Relaxed structures from a DFT study of the gas-phase reaction Si(CH3)3(NHSi(CH3)3) + Si(O)(OSiH3)3 → Si(CH2)(CH3)2(NHSi(CH3)3) + Si(OH)(OSiH3)3; second reactant: a molecular model of a non-bridging oxygen, surface modeled: silica

They can include metastable forms and fragments. Learned potentials proposed many of the starting structures.

A free molecule (6 C, 18 H, 1 N and 2 Si atoms, doublet), relaxed in ωB97X-D3(BJ):
27
pbc="F F F"
C -0.762 1.412 -1.747
H -1.157 0.672 -2.454
H -0.245 2.256 -2.219
Si -0.999 1.269 0.084
C -2.796 1.536 0.545
H -2.942 1.415 1.632
H -3.453 0.819 0.029
H -3.124 2.553 0.275
C 0.043 2.591 0.901
H -0.259 3.595 0.56
H -0.071 2.555 1.996
H 1.11 2.46 0.668
N -0.568 -0.327 0.597
H -1.199 -0.76 1.255
Si 0.747 -1.311 0.043
C 0.288 -2.296 -1.484
H 0.038 -1.628 -2.324
H -0.586 -2.938 -1.292
H 1.121 -2.944 -1.803
C 2.198 -0.206 -0.372
H 2.559 0.332 0.518
H 3.033 -0.804 -0.772
H 1.926 0.538 -1.137
C 1.202 -2.506 1.41
H 0.346 -3.146 1.681
H 2.024 -3.169 1.095
H 1.525 -1.97 2.317

The products' complex (6 C, 28 H, 1 N, 4 O and 6 Si atoms, doublet), relaxed in ωB97X-D3(BJ):
45
pbc="F F F"
C 0.444 1.125 3.804
H 0.015 0.42 4.534
H -0.195 2.018 3.774
H 1.435 1.429 4.18
Si 0.624 0.313 2.128
C 1.246 1.565 0.921
H -0.268 -1.146 -0.07
H 1.907 2.384 1.228
H 1.029 1.543 -0.153
C 1.773 -1.147 2.328
H 1.944 -1.667 1.376
H 2.748 -0.821 2.722
H 1.346 -1.866 3.048
N -0.883 -0.302 1.483
H -1.174 -1.161 1.938
Si -2.257 0.653 0.944
C -3.775 -0.401 1.219
H -3.705 -1.349 0.661
H -4.68 0.124 0.873
H -3.914 -0.639 2.286
C -2.389 2.252 1.903
H -2.541 2.073 2.979
H -1.482 2.865 1.781
H -3.242 2.844 1.533
C -2.097 1.071 -0.869
H -2.978 1.645 -1.199
H -2.027 0.162 -1.485
H -1.205 1.685 -1.061
O 0.029 -1.638 -0.869
Si 1.21 -1.075 -1.818
O 1.355 -2.137 -3.039
Si 0.596 -3.554 -3.392
H 0.803 -4.545 -2.307
H 1.187 -4.07 -4.652
H -0.858 -3.329 -3.588
O 0.877 0.393 -2.447
Si 0.122 0.874 -3.825
H -1.034 -0.009 -4.122
H -0.35 2.266 -3.628
H 1.072 0.833 -4.966
O 2.612 -0.939 -1.017
Si 3.876 0.087 -0.83
H 5.066 -0.477 -1.516
H 4.173 0.227 0.616
H 3.568 1.42 -1.406

The reactants' complex (6 C, 28 H, 1 N, 4 O and 6 Si atoms, doublet), relaxed in ωB97X-D3(BJ):
45
pbc="F F F"
C 0.833 2.203 2.13
H 0.065 2.992 2.113
H 1.445 2.278 1.22
H 1.476 2.386 3.005
Si 0.081 0.509 2.266
C 1.338 -0.833 2.548
H 0.918 -1.825 2.316
H 1.656 -0.841 3.603
H 2.222 -0.685 1.915
C -1.173 0.479 3.659
H -1.641 -0.514 3.752
H -0.681 0.708 4.619
H -1.973 1.218 3.504
N -0.829 0.141 0.786
H -0.944 -0.855 0.613
Si -1.801 1.152 -0.307
C -0.883 2.642 -0.929
H -0.627 3.339 -0.118
H -1.529 3.181 -1.642
H 0.043 2.346 -1.439
C -2.355 0.033 -1.689
H -1.505 -0.336 -2.282
H -2.905 -0.839 -1.299
H -3.029 0.577 -2.369
C -3.281 1.721 0.689
H -3.978 2.285 0.048
H -2.974 2.387 1.511
H -3.832 0.872 1.125
O 0.955 0.194 -0.431
Si 1.144 -1.274 -1.046
O -0.041 -2.312 -0.571
Si -0.655 -3.651 -1.306
H -1.468 -4.372 -0.295
H 0.437 -4.53 -1.794
H -1.526 -3.265 -2.445
O 1.096 -1.245 -2.688
Si 1.313 -0.005 -3.743
H 0.09 0.836 -3.824
H 2.455 0.849 -3.33
H 1.586 -0.586 -5.08
O 2.561 -1.963 -0.616
Si 4.117 -1.458 -0.559
H 4.332 -0.542 0.591
H 4.482 -0.745 -1.812
H 4.987 -2.649 -0.399
